Relaxed structures from a DFT study of In on N's site in free-standing monolayer h-BN

They can include metastable forms and reference structures, such as a clean host or a free molecule. Learned potentials proposed many of the starting structures, and made any amorphous part.

A slab (B81InN80, charge -1, net moment 1 μB), relaxed in r2SCAN+rVV10:
162
Lattice="22.4948 0 0 -11.2474 19.4811 0 0 0 16" pbc="T T F"
N 9.998 1.441 6.647
N -3.745 12.263 6.646
B -4.995 12.986 6.645
B -2.494 12.983 6.644
N -4.992 14.427 6.638
N -2.493 14.426 6.634
N 0.006 14.427 6.642
B -3.743 15.149 6.633
B -1.244 15.149 6.635
B 1.256 15.15 6.65
N -3.741 16.591 6.63
N -1.243 16.592 6.631
N 1.256 16.594 6.647
B -2.494 17.314 6.63
B 0.006 17.315 6.638
N -2.493 18.756 6.633
N 0.005 18.758 6.639
B -1.246 19.479 6.638
B 12.502 0 6.651
B 15.005 0.003 6.695
N 7.501 1.439 6.673
N 12.496 1.443 6.652
N 14.994 1.445 6.688
B 6.245 2.158 6.721
B 8.746 2.162 6.666
B 11.247 2.164 6.652
B 13.747 2.165 6.668
B 16.247 2.167 6.732
N 6.243 3.603 6.744
N 8.744 3.606 6.681
N 11.243 3.608 6.659
N 13.741 3.61 6.667
N 16.237 3.612 6.725
B 7.488 4.324 6.713
B 9.992 4.328 6.674
B 12.493 4.33 6.664
B 14.994 4.331 6.689
N 7.491 5.77 6.717
N 9.992 5.773 6.682
N 12.491 5.775 6.669
N 14.99 5.776 6.681
N 17.488 5.779 6.728
B 6.236 6.486 6.743
B 8.739 6.493 6.698
B 11.242 6.496 6.677
B 13.743 6.496 6.673
B 16.244 6.496 6.692
B 18.744 6.492 6.738
N -3.752 7.938 6.696
N -1.25 7.928 6.746
N 6.242 7.933 6.727
N 8.742 7.938 6.698
N 11.242 7.94 6.683
N 13.742 7.941 6.672
N 16.242 7.941 6.673
B -2.497 8.65 6.704
B -0.001 8.645 6.741
B 4.989 8.649 6.737
B -4.999 8.658 6.676
B 7.491 8.658 6.71
B 9.992 8.662 6.692
B 12.493 8.663 6.68
B 14.994 8.662 6.669
N -4.999 10.102 6.661
N -2.497 10.097 6.674
N 0.002 10.094 6.695
N 2.498 10.093 6.712
N 4.996 10.097 6.718
N 7.495 10.103 6.708
N 9.994 10.106 6.7
N 12.494 10.107 6.687
N 14.994 10.105 6.666
B -6.248 10.824 6.66
B -3.746 10.819 6.66
B -1.247 10.816 6.673
B 1.25 10.815 6.69
B 3.747 10.818 6.707
B 6.246 10.825 6.714
B 8.745 10.83 6.711
B 11.244 10.831 6.702
B 13.745 10.829 6.68
N -6.247 12.266 6.654
N -1.245 12.261 6.653
N 1.254 12.261 6.665
N 3.752 12.264 6.691
N 6.251 12.27 6.718
N 8.748 12.274 6.729
N 11.246 12.274 6.722
N 13.746 12.271 6.688
B -7.497 12.991 6.674
B 0.005 12.983 6.653
B 2.503 12.985 6.672
B 5.002 12.992 6.706
B 7.501 13 6.737
B 9.998 13.002 6.746
B 12.497 12.999 6.719
N -7.494 14.431 6.679
N 2.506 14.43 6.663
N 5.006 14.436 6.709
N 12.499 14.439 6.75
B -8.744 15.159 6.727
B -6.244 15.151 6.66
B 3.756 15.155 6.686
B 6.257 15.166 6.749
N -6.239 16.59 6.668
N 3.757 16.598 6.688
B -7.491 17.315 6.732
B -4.993 17.313 6.653
B 2.507 17.318 6.665
B 5.01 17.324 6.734
N -4.99 18.754 6.666
N 2.505 18.76 6.664
N 5.007 18.765 6.738
B -6.243 19.476 6.73
B -3.746 19.478 6.655
B 17.51 0.01 6.818
N 5.004 1.436 6.752
N 17.488 1.45 6.797
B 4.982 4.316 6.812
B 17.491 4.332 6.781
N -2.509 5.776 6.803
N 4.99 5.763 6.789
B -1.251 6.477 6.825
B 3.731 6.472 6.811
N 1.245 7.921 6.777
N 3.741 7.924 6.765
B 2.492 8.644 6.752
N 7.506 14.444 6.764
N 10.001 14.443 6.792
B 8.758 15.179 6.811
B 11.251 15.174 6.816
N -8.739 16.594 6.756
N 6.26 16.607 6.773
N -7.482 18.751 6.776
B 3.746 2.149 6.88
B 18.738 2.172 6.944
N 3.742 3.595 6.902
N 18.724 3.62 6.901
B 19.985 4.332 6.947
N -0.008 5.749 6.917
N 2.485 5.747 6.878
B 1.237 6.469 6.86
N 8.762 16.62 6.877
N 11.255 16.608 6.905
B -9.986 17.328 6.883
B 7.513 17.34 6.857
N 7.514 18.779 6.913
N 2.523 1.423 7.025
B 2.468 4.291 6.975
B 10.015 17.363 6.975
N -9.969 18.751 7.026
B -8.727 19.47 6.951
B 20.011 0.036 7.116
B -0.023 4.297 7.119
N 19.955 1.471 7.196
N -1.294 3.627 7.198
N 1.232 3.564 7.163
N 10.025 18.798 7.162
B 1.312 2.108 7.464
B -11.168 19.457 7.462
B 21.089 2.253 7.72
In 0.006 1.441 9.37

A slab (B81InN80, charge -1, net moment 3 μB), relaxed in r2SCAN+rVV10:
162
Lattice="22.4948 0 0 -11.2474 19.4811 0 0 0 16" pbc="T T F"
B 7.493 -0.001 6.729
B 9.996 -0.001 6.717
B 12.499 -0.001 6.717
B 15.002 -0.001 6.729
N 7.492 1.442 6.746
N 9.996 1.443 6.733
N 12.499 1.443 6.733
N 15.004 1.442 6.746
B 8.741 2.162 6.742
B 11.248 2.163 6.735
B 13.754 2.162 6.741
N 8.744 3.606 6.743
N 11.248 3.607 6.737
N 13.751 3.606 6.742
B 7.488 4.324 6.75
B 9.995 4.326 6.737
B 12.5 4.326 6.736
B 15.007 4.324 6.747
N 7.494 5.769 6.739
N 9.996 5.771 6.731
N 12.499 5.771 6.73
N 15.001 5.77 6.735
N 17.503 5.766 6.746
B -3.736 6.48 6.731
B -1.245 6.485 6.736
B 1.245 6.485 6.737
B 3.736 6.48 6.736
B 6.239 6.487 6.734
B 8.743 6.491 6.729
B 11.248 6.492 6.726
B 13.752 6.491 6.726
B 16.256 6.487 6.729
N -3.745 7.931 6.699
N -1.248 7.935 6.694
N 1.249 7.935 6.696
N 3.745 7.931 6.705
N 6.245 7.934 6.713
N 8.746 7.936 6.717
N 11.248 7.937 6.716
N 13.749 7.936 6.713
N 16.25 7.934 6.707
B -4.993 8.653 6.694
B -2.496 8.653 6.686
B 0 8.653 6.684
B 2.496 8.653 6.69
B 4.993 8.653 6.7
B 7.494 8.657 6.708
B 9.997 8.659 6.711
B 12.499 8.659 6.709
B 15.001 8.657 6.703
N -4.997 10.099 6.676
N -2.499 10.1 6.666
N 0 10.101 6.664
N 2.499 10.1 6.67
N 4.998 10.099 6.683
N 7.498 10.102 6.694
N 9.998 10.103 6.701
N 12.498 10.103 6.699
N 14.998 10.102 6.689
B -6.247 10.824 6.679
B -3.748 10.821 6.667
B -1.249 10.82 6.66
B 1.25 10.82 6.663
B 3.748 10.821 6.673
B 6.247 10.824 6.685
B 8.748 10.827 6.696
B 11.248 10.829 6.7
B 13.748 10.827 6.692
N -6.249 12.268 6.674
N -3.749 12.266 6.661
N -1.249 12.266 6.655
N 1.25 12.266 6.657
N 3.75 12.266 6.667
N 6.25 12.268 6.68
N 8.749 12.271 6.694
N 11.248 12.271 6.702
N 13.746 12.27 6.691
B -7.5 12.995 6.689
B -4.999 12.989 6.671
B -2.499 12.987 6.66
B 0 12.987 6.657
B 2.5 12.987 6.663
B 5 12.989 6.676
B 7.5 12.995 6.694
B 9.999 12.999 6.71
B 12.497 12.999 6.708
N -7.501 14.437 6.703
N -4.999 14.431 6.679
N -2.499 14.43 6.665
N 0 14.43 6.661
N 2.5 14.43 6.667
N 5 14.431 6.683
N 7.502 14.437 6.706
N 9.999 14.44 6.735
N 12.496 14.44 6.734
B -8.752 15.17 6.733
B -6.251 15.157 6.699
B -3.75 15.153 6.678
B -1.25 15.152 6.668
B 1.251 15.152 6.669
B 3.751 15.153 6.68
B 6.251 15.157 6.702
B 8.753 15.17 6.735
N -6.249 16.596 6.716
N -3.749 16.595 6.69
N -1.249 16.595 6.679
N 1.25 16.595 6.679
N 3.75 16.595 6.691
N 6.249 16.597 6.718
B -5.002 17.319 6.712
B -2.501 17.317 6.692
B 0 17.317 6.687
B 2.502 17.317 6.693
B 5.003 17.319 6.713
N -5 18.759 6.73
N -2.5 18.759 6.709
N 0 18.76 6.705
N 2.501 18.759 6.71
N 5 18.759 6.73
B 4.99 0 6.766
B 17.505 0 6.766
N 4.984 1.44 6.782
N 17.511 1.441 6.782
B 3.713 2.153 6.836
B 6.231 2.16 6.766
B 16.264 2.16 6.765
B 18.782 2.154 6.836
N 3.736 3.6 6.827
N 6.24 3.604 6.767
N 16.255 3.604 6.765
N 18.759 3.6 6.825
B -2.472 4.303 6.821
B 2.471 4.303 6.823
B 4.98 4.318 6.782
B 17.515 4.318 6.78
N -2.49 5.76 6.751
N 0 5.771 6.762
N 2.49 5.759 6.754
N 4.992 5.766 6.75
B 11.248 15.174 6.764
N -8.753 16.61 6.761
N 8.754 16.61 6.762
N 11.248 16.61 6.818
B -7.502 17.324 6.755
B 7.503 17.325 6.755
B -10.006 17.354 6.826
B 10.007 17.354 6.826
N -7.498 18.759 6.785
N 7.499 18.76 6.785
B 2.494 0.003 6.875
B 20.002 0.004 6.875
N 2.472 1.434 6.914
N 20.024 1.434 6.914
N -1.228 3.587 6.903
N 1.228 3.587 6.903
B 0 4.322 6.86
N -10.004 18.788 6.911
N 10.005 18.789 6.911
B 0.001 0.07 7.158
B -1.191 2.132 7.158
B 1.19 2.13 7.157
In 0 1.448 9.345

A slab (B81InN80, charge -1, net moment 1 μB), relaxed in HSE06:
162
Lattice="22.4557 0 0 -11.2278 19.4472 0 0 0 16" pbc="T T F"
N 12.474 1.438 6.634
N 14.967 1.431 6.609
N 17.461 1.418 6.607
B 16.227 2.143 6.624
B 13.727 2.155 6.631
N 6.235 12.245 6.647
B 4.98 12.957 6.638
B 7.483 12.972 6.643
N 2.477 14.393 6.633
N 4.972 14.393 6.611
N 7.475 14.407 6.62
B 1.23 15.116 6.642
B 3.725 15.114 6.61
B 6.22 15.116 6.602
B 8.722 15.142 6.634
N 6.208 16.548 6.576
N 1.228 16.557 6.628
N 3.718 16.552 6.591
N 8.711 16.573 6.613
B -0.017 17.282 6.649
B 2.476 17.277 6.606
B 4.966 17.273 6.577
B 7.455 17.271 6.582
N -0.013 18.723 6.646
N 2.476 18.717 6.603
N 4.959 18.71 6.572
N 7.432 18.696 6.563
B 1.236 19.443 6.627
B 3.726 19.437 6.593
B 6.209 19.429 6.578
B 8.673 19.412 6.611
B 7.473 0.009 6.744
B 9.97 0.001 6.675
N 9.982 1.443 6.678
N 19.953 1.384 6.652
B 18.735 2.118 6.657
B 8.737 2.166 6.715
B 11.231 2.161 6.66
N 8.748 3.609 6.719
N 11.241 3.604 6.669
N 13.737 3.598 6.65
N 16.239 3.586 6.659
N 18.752 3.558 6.707
B 9.995 4.327 6.694
B 12.492 4.321 6.665
B 14.995 4.31 6.666
B 17.508 4.287 6.697
N 17.495 5.732 6.725
N 7.505 5.774 6.749
N 9.998 5.77 6.696
N 12.493 5.765 6.679
N 14.992 5.754 6.689
B 8.75 6.492 6.714
B 11.246 6.489 6.688
B 13.745 6.48 6.69
B 16.249 6.463 6.714
N 6.252 7.933 6.726
N 8.748 7.934 6.701
N 11.244 7.932 6.692
N 13.739 7.925 6.703
N 16.236 7.91 6.727
B -4.967 8.62 6.741
B 4.997 8.645 6.724
B 14.989 8.642 6.719
B 7.497 8.653 6.702
B 9.995 8.656 6.693
B 12.492 8.653 6.7
N -4.984 10.071 6.741
N -2.493 10.061 6.74
N -0.003 10.064 6.73
N 2.492 10.073 6.71
N 4.993 10.085 6.69
N 7.494 10.094 6.68
N 9.991 10.098 6.687
N 12.485 10.097 6.706
N 14.978 10.088 6.728
B -6.231 10.808 6.738
B -3.739 10.792 6.739
B -1.25 10.786 6.727
B 1.242 10.788 6.707
B 3.738 10.795 6.685
B 6.24 10.807 6.672
B 8.741 10.819 6.676
B 11.237 10.825 6.697
B 13.731 10.821 6.722
N -3.751 12.24 6.733
N -1.258 12.232 6.709
N 1.236 12.231 6.681
N 3.733 12.235 6.656
N -6.246 12.256 6.742
N 8.736 12.259 6.663
N 11.231 12.267 6.698
N 13.72 12.267 6.731
B -7.494 12.997 6.743
B -4.999 12.974 6.739
B -2.505 12.959 6.717
B -0.012 12.953 6.686
B 2.483 12.953 6.656
B 9.982 12.992 6.677
B 12.474 13.001 6.72
N -5.009 14.418 6.739
N -2.511 14.403 6.707
N -0.017 14.396 6.668
N 9.977 14.432 6.669
N 12.464 14.446 6.731
B -3.76 15.133 6.724
B -1.264 15.121 6.684
B 11.219 15.18 6.705
N -3.761 16.574 6.725
N -1.265 16.563 6.675
N 11.209 16.622 6.713
B -2.512 17.289 6.701
B 9.955 17.328 6.662
N -2.506 18.73 6.701
N 9.928 18.749 6.654
B 4.97 0.024 6.848
B 22.286 0.242 6.761
N 7.491 1.449 6.75
B 21.332 1.893 6.761
B 6.245 2.173 6.817
N -1.15 3.44 6.849
N 6.261 3.614 6.827
B -2.407 4.204 6.781
B 7.502 4.331 6.764
N -2.449 5.681 6.787
N 5.013 5.776 6.83
B -3.696 6.424 6.756
B -1.218 6.426 6.804
B 3.757 6.483 6.822
B 6.254 6.492 6.767
N -3.72 7.883 6.753
N -1.234 7.883 6.768
N 1.254 7.902 6.783
N 3.753 7.924 6.758
B -2.479 8.61 6.754
B 0.005 8.615 6.761
B 2.496 8.629 6.751
N -7.509 14.445 6.755
B -8.761 15.195 6.759
B -6.259 15.156 6.754
N -8.78 16.647 6.789
N -6.265 16.597 6.767
B -7.52 17.341 6.803
B -5.012 17.305 6.757
B -10.038 17.423 6.783
N -5.005 18.743 6.778
N -10.071 18.893 6.847
N 5.003 1.461 6.878
B 5.014 4.335 6.9
N 0.025 5.709 6.87
N 2.519 5.763 6.881
B 1.259 6.452 6.851
N -7.519 18.775 6.868
B 2.452 0.078 7.001
B 3.763 2.184 7.046
N 3.785 3.625 7.042
B 0.046 4.246 7.003
B 2.525 4.327 7.047
N 2.536 1.486 7.254
N 1.307 3.614 7.253
B 1.386 2.24 7.754
In -0.093 1.373 9.437

A slab (B81InN80, charge -2), relaxed in r2SCAN+rVV10:
162
Lattice="22.4948 0 0 -11.2474 19.4811 0 0 0 16" pbc="T T F"
B 7.496 -0.002 6.627
B 15 -0.002 6.635
N 7.502 1.442 6.628
N 9.999 1.442 6.563
N 12.497 1.442 6.565
N 14.994 1.442 6.633
B 8.747 2.162 6.597
B 11.248 2.163 6.565
B 13.748 2.163 6.598
N 8.748 3.608 6.608
N 11.247 3.608 6.575
N 13.746 3.608 6.607
B 9.996 4.328 6.597
B 12.498 4.329 6.595
N 9.997 5.774 6.615
N 12.497 5.774 6.612
B 8.745 6.494 6.647
B 11.247 6.495 6.621
B 13.75 6.494 6.64
N 11.247 7.94 6.641
B -2.498 12.983 6.641
B 0 12.982 6.637
N -2.499 14.427 6.617
N 0.001 14.426 6.607
N 2.5 14.427 6.627
B -1.249 15.148 6.598
B 1.25 15.148 6.603
B -3.749 15.151 6.632
B 3.75 15.152 6.646
N -3.748 16.593 6.624
N -1.249 16.591 6.577
N 1.25 16.592 6.582
N 3.75 16.594 6.637
B -2.5 17.314 6.592
B 0.001 17.313 6.569
B 2.501 17.314 6.6
N -2.499 18.757 6.582
N 0.001 18.757 6.555
N 2.5 18.757 6.589
B -1.25 19.478 6.563
B 1.251 19.478 6.566
B 6.248 2.162 6.707
B 16.247 2.162 6.71
N 6.251 3.607 6.72
N 16.243 3.607 6.718
B 7.494 4.327 6.664
B 15.001 4.327 6.66
N 7.498 5.773 6.672
N 14.997 5.773 6.664
B 6.243 6.49 6.716
B 16.252 6.491 6.705
N -3.747 7.931 6.748
N 6.247 7.937 6.702
N 8.747 7.939 6.659
N 13.747 7.94 6.651
N 16.247 7.937 6.689
B -4.993 8.653 6.707
B 4.993 8.653 6.721
B 7.495 8.66 6.683
B 9.997 8.663 6.66
B 12.498 8.663 6.655
B 15 8.66 6.671
N -4.997 10.099 6.685
N -2.497 10.094 6.704
N 0 10.092 6.719
N 2.498 10.094 6.714
N 4.997 10.099 6.7
N 7.498 10.104 6.689
N 9.998 10.107 6.684
N 12.497 10.107 6.678
N 14.997 10.104 6.676
B -6.246 10.825 6.679
B -3.745 10.818 6.681
B -1.248 10.815 6.692
B 1.248 10.815 6.697
B 3.746 10.818 6.695
B 6.246 10.825 6.695
B 8.747 10.83 6.699
B 11.247 10.832 6.699
B 13.748 10.83 6.688
N -6.248 12.268 6.68
N -3.748 12.263 6.657
N -1.249 12.26 6.651
N 1.25 12.26 6.657
N 3.749 12.263 6.671
N 6.249 12.268 6.696
N 8.749 12.273 6.725
N 11.248 12.274 6.737
N 13.746 12.273 6.713
B -7.498 12.996 6.708
B -4.997 12.988 6.665
B 2.498 12.984 6.651
B 4.998 12.989 6.681
B 7.499 12.997 6.723
N -7.499 14.437 6.732
N -4.999 14.431 6.66
N 5 14.431 6.677
N 7.5 14.438 6.749
B -6.249 15.158 6.704
B 6.25 15.159 6.722
N -6.248 16.598 6.723
N 6.25 16.599 6.741
B -5 17.318 6.675
B 5.001 17.318 6.69
N -4.997 18.759 6.68
N 4.999 18.759 6.693
B 4.997 0.001 6.784
B 17.5 0.002 6.797
N 5.01 1.442 6.784
N 17.485 1.442 6.792
B 4.993 4.322 6.818
B 17.501 4.323 6.813
N 4.999 5.77 6.78
N 17.495 5.771 6.769
B -3.741 6.481 6.802
B 3.74 6.48 6.814
N -1.247 7.923 6.807
N 1.247 7.922 6.812
N 3.746 7.93 6.761
B -2.493 8.646 6.753
B 0 8.644 6.782
B 2.493 8.645 6.763
B 9.998 13.002 6.758
B 12.497 13.002 6.751
N 9.999 14.441 6.813
N 12.497 14.441 6.805
B -8.75 15.169 6.8
B 8.751 15.17 6.814
B -7.5 17.328 6.824
B 7.502 17.329 6.842
N -2.499 5.762 6.892
N 2.498 5.76 6.901
B -1.243 6.47 6.902
B 1.243 6.469 6.907
B 11.248 15.175 6.865
N -8.749 16.606 6.861
N 8.75 16.608 6.877
N -7.495 18.764 6.883
N 7.497 18.766 6.899
B 3.759 2.158 6.964
B 18.736 2.16 6.971
N 3.761 3.607 6.956
N 18.733 3.609 6.954
B -2.49 4.311 7.028
B 2.488 4.308 7.033
N 0 5.744 6.992
N 11.248 16.609 6.969
B -9.998 17.346 6.991
B 10 17.348 7.002
B 2.508 0.013 7.107
B 19.989 0.016 7.123
N 2.549 1.445 7.202
N 19.945 1.449 7.217
B -0.001 4.289 7.213
N -9.992 18.772 7.171
N 9.996 18.775 7.184
N -1.272 3.598 7.279
N 1.268 3.594 7.278
B 11.253 19.457 7.548
B 1.401 2.183 7.745
B 21.091 2.192 7.759
In 0.004 1.473 9.445

A slab (B81InN80, charge -2), relaxed in r2SCAN+rVV10:
162
Lattice="22.4948 0 0 -11.2474 19.4811 0 0 0 16" pbc="T T F"
N 14.995 1.434 6.636
N 17.494 1.422 6.636
B 16.256 2.148 6.644
N 2.483 14.419 6.645
N 4.983 14.42 6.634
N 7.49 14.433 6.638
B 3.733 15.141 6.633
B 6.233 15.143 6.63
B 8.739 15.169 6.645
N 1.232 16.587 6.645
N 3.727 16.582 6.622
N 6.221 16.578 6.617
N 8.729 16.604 6.637
B 2.482 17.308 6.632
B 4.977 17.304 6.618
B 7.47 17.302 6.621
N 4.971 18.744 6.617
N 7.449 18.731 6.611
N 2.482 18.751 6.633
B 8.691 19.448 6.638
B 3.734 19.472 6.629
B 6.222 19.464 6.621
B 9.989 0.002 6.69
B 22.338 0.24 6.703
N 10 1.446 6.699
N 12.497 1.441 6.657
N 19.993 1.389 6.659
B 21.374 1.908 6.697
B 18.77 2.124 6.663
B 8.752 2.171 6.738
B 11.251 2.166 6.681
B 13.752 2.16 6.651
N 8.763 3.615 6.746
N 11.26 3.611 6.687
N 13.761 3.604 6.66
N 16.268 3.592 6.659
N 18.785 3.565 6.682
B -2.412 4.216 6.736
B 10.012 4.335 6.714
B 12.513 4.329 6.675
B 15.02 4.318 6.665
B 17.538 4.296 6.677
N -2.452 5.693 6.741
N 17.526 5.743 6.693
N 10.015 5.78 6.713
N 12.515 5.775 6.681
N 15.018 5.764 6.674
B -3.703 6.437 6.714
B 8.764 6.503 6.733
B 11.265 6.5 6.693
B 13.769 6.492 6.678
B 16.277 6.475 6.686
N -3.726 7.898 6.709
N -1.235 7.899 6.733
N 6.262 7.946 6.747
N 8.763 7.948 6.713
N 11.263 7.946 6.689
N 13.764 7.939 6.683
N 16.265 7.924 6.691
B -4.975 8.636 6.699
B -2.482 8.626 6.714
B 0.006 8.632 6.739
B 5.007 8.659 6.74
B 7.51 8.667 6.716
B 10.012 8.67 6.694
B 12.513 8.668 6.685
B 15.015 8.657 6.687
N -4.992 10.089 6.697
N -2.496 10.08 6.702
N -0.001 10.082 6.709
N 2.498 10.09 6.71
N 5.002 10.102 6.701
N 7.507 10.111 6.688
N 10.009 10.115 6.682
N 12.508 10.114 6.683
N 15.005 10.106 6.69
B -6.241 10.827 6.695
B -3.745 10.812 6.698
B -1.251 10.806 6.699
B 1.245 10.807 6.699
B 3.746 10.814 6.692
B 6.252 10.825 6.682
B 8.756 10.836 6.677
B 11.257 10.842 6.679
B 13.755 10.84 6.687
N -6.255 12.278 6.697
N -3.756 12.262 6.695
N -1.258 12.254 6.686
N 1.24 12.253 6.676
N 3.741 12.257 6.665
N 6.247 12.267 6.658
N 8.752 12.28 6.662
N 11.252 12.288 6.675
N 13.745 12.288 6.69
B -7.506 13.019 6.698
B -5.006 12.997 6.698
B -2.508 12.982 6.689
B -0.01 12.976 6.675
B 2.489 12.976 6.662
B 4.991 12.98 6.652
B 7.497 12.994 6.652
B 10 13.013 6.666
B 12.496 13.023 6.686
N -5.016 14.444 6.702
N -2.514 14.429 6.686
N -0.015 14.422 6.665
N -7.52 14.47 6.708
N 9.996 14.457 6.66
N 12.487 14.471 6.693
B -1.264 15.148 6.675
B 1.234 15.143 6.651
B -8.774 15.22 6.713
B -6.268 15.182 6.713
B -3.764 15.16 6.698
B 11.24 15.204 6.678
N -6.274 16.626 6.731
N -3.766 16.604 6.708
N -1.265 16.593 6.675
N 11.231 16.65 6.683
N -8.792 16.675 6.739
B -5.019 17.335 6.738
B -2.515 17.32 6.697
B -0.015 17.313 6.661
B -10.052 17.449 6.736
B 9.975 17.358 6.665
N -2.51 18.764 6.709
N -0.012 18.757 6.663
N 9.95 18.784 6.663
B 1.239 19.478 6.65
B 4.98 0.025 6.841
B 7.487 0.009 6.751
N 7.504 1.452 6.77
B 6.255 2.177 6.841
N -1.15 3.451 6.787
B 7.514 4.338 6.793
N 0.025 5.721 6.839
N 7.517 5.783 6.777
B -1.219 6.44 6.764
B 1.262 6.465 6.842
B 3.764 6.493 6.842
B 6.264 6.502 6.793
N 1.257 7.916 6.774
N 3.76 7.937 6.771
B 2.502 8.644 6.752
B -7.53 17.37 6.763
N -7.53 18.807 6.838
N -5.013 18.776 6.772
N -10.084 18.924 6.788
N 5.009 1.463 6.891
N 6.27 3.62 6.858
B 5.02 4.341 6.932
N 2.522 5.771 6.892
N 5.021 5.784 6.859
B 2.459 0.075 6.963
B 0.045 4.257 6.963
B 3.765 2.185 7.054
N 3.787 3.629 7.068
B 2.526 4.333 7.054
N 2.53 1.482 7.233
N 1.299 3.615 7.232
B 1.367 2.233 7.713
In -0.132 1.382 9.389

A slab (B81InN80, charge -2, net moment 2 μB), relaxed in r2SCAN+rVV10:
162
Lattice="22.4948 0 0 -11.2474 19.4811 0 0 0 16" pbc="T T F"
N 14.995 1.435 6.648
N 17.494 1.422 6.635
N 4.983 14.42 6.643
N 7.49 14.434 6.648
B 3.733 15.141 6.644
B 6.233 15.144 6.629
N 3.727 16.582 6.623
N 6.221 16.578 6.599
N 8.729 16.604 6.634
B 2.482 17.308 6.644
B 4.977 17.304 6.604
B 7.47 17.303 6.601
N 4.97 18.744 6.599
N 7.448 18.731 6.579
N 2.482 18.752 6.642
B 8.69 19.448 6.622
B 3.734 19.472 6.629
B 6.222 19.464 6.601
B 9.99 0.002 6.732
N 10.001 1.446 6.739
N 12.498 1.441 6.685
N 19.991 1.388 6.665
B 16.257 2.149 6.66
B 18.771 2.123 6.682
B 11.253 2.166 6.717
B 13.753 2.16 6.677
N 11.261 3.611 6.728
N 13.762 3.605 6.7
N 16.269 3.593 6.699
N 18.786 3.565 6.74
B 12.515 4.33 6.72
B 15.022 4.319 6.712
B 17.539 4.295 6.736
N 12.516 5.776 6.733
N 15.019 5.765 6.737
B 11.267 6.501 6.745
B 13.77 6.493 6.74
N 11.265 7.947 6.746
B 10.014 8.672 6.746
B 12.515 8.669 6.75
N 5.003 10.103 6.74
N 7.508 10.112 6.728
N 10.01 10.117 6.734
B 3.747 10.815 6.733
B 6.253 10.827 6.717
B 8.757 10.838 6.72
B 11.258 10.844 6.74
N 1.24 12.254 6.727
N 3.741 12.258 6.697
N 6.247 12.268 6.685
N 8.753 12.281 6.7
N 11.252 12.29 6.737
B -0.01 12.977 6.734
B 2.489 12.977 6.698
B 4.991 12.981 6.674
B 7.497 12.995 6.677
B 10.001 13.015 6.712
N -0.015 14.422 6.715
N 2.483 14.419 6.672
N 9.996 14.458 6.699
B -1.264 15.149 6.734
B 1.234 15.143 6.685
B 8.739 15.17 6.66
B 11.24 15.207 6.736
N -1.265 16.593 6.727
N 1.232 16.587 6.671
N 11.23 16.652 6.74
B -0.015 17.313 6.698
B 9.975 17.359 6.682
N -0.011 18.757 6.697
N 9.948 18.784 6.665
B 1.24 19.478 6.674
B 7.488 0.01 6.807
B 22.33 0.245 6.773
N 7.506 1.453 6.818
B 21.374 1.9 6.772
B 8.754 2.171 6.782
N 8.765 3.616 6.788
B -2.41 4.213 6.817
B 7.516 4.34 6.835
B 10.014 4.336 6.758
N -2.451 5.693 6.831
N 17.527 5.743 6.768
N 7.519 5.784 6.818
N 10.017 5.781 6.759
B -3.702 6.437 6.801
B 6.266 6.504 6.835
B 8.766 6.504 6.778
B 16.278 6.475 6.76
N -3.725 7.898 6.801
N -1.235 7.899 6.819
N 1.258 7.917 6.84
N 3.761 7.939 6.819
N 6.264 7.947 6.788
N 8.765 7.949 6.759
N 13.765 7.94 6.752
N 16.266 7.924 6.774
B -4.975 8.636 6.789
B -2.482 8.627 6.804
B 0.007 8.632 6.814
B 2.503 8.645 6.808
B 5.008 8.661 6.782
B 7.512 8.669 6.758
B 15.017 8.658 6.767
N -4.991 10.09 6.79
N -2.496 10.08 6.791
N -0.001 10.083 6.781
N 2.499 10.091 6.762
N 12.509 10.116 6.752
N 15.006 10.107 6.775
B -6.241 10.828 6.786
B -3.744 10.812 6.789
B -1.25 10.806 6.777
B 1.246 10.808 6.757
B 13.756 10.841 6.767
N -6.255 12.279 6.79
N -3.756 12.262 6.783
N -1.258 12.255 6.759
N 13.746 12.29 6.774
B -7.506 13.02 6.789
B -5.006 12.997 6.789
B -2.508 12.983 6.767
B 12.497 13.024 6.76
N -5.015 14.444 6.79
N -2.514 14.429 6.759
N -7.52 14.471 6.8
N 12.487 14.472 6.768
B -8.774 15.222 6.8
B -6.267 15.183 6.803
B -3.764 15.16 6.777
N -6.274 16.627 6.818
N -3.766 16.604 6.78
N -8.793 16.677 6.831
B -5.019 17.336 6.813
B -2.514 17.321 6.756
B -10.054 17.452 6.817
N -5.012 18.777 6.839
N -2.509 18.764 6.761
B 4.981 0.026 6.908
N 5.013 1.464 6.945
B 6.258 2.178 6.888
N -1.15 3.449 6.879
N 6.273 3.622 6.901
N 0.026 5.721 6.919
N 2.525 5.774 6.945
N 5.023 5.786 6.901
B -1.219 6.439 6.852
B 1.263 6.465 6.909
B 3.765 6.495 6.888
B -7.53 17.371 6.851
N -7.529 18.808 6.92
N -10.086 18.926 6.879
B 2.459 0.077 7.045
B 0.047 4.256 7.045
B 5.023 4.343 6.974
B 3.769 2.188 7.108
N 3.791 3.632 7.113
B 2.529 4.335 7.108
N 2.538 1.487 7.299
N 1.306 3.619 7.299
B 1.378 2.239 7.786
In -0.144 1.366 9.421
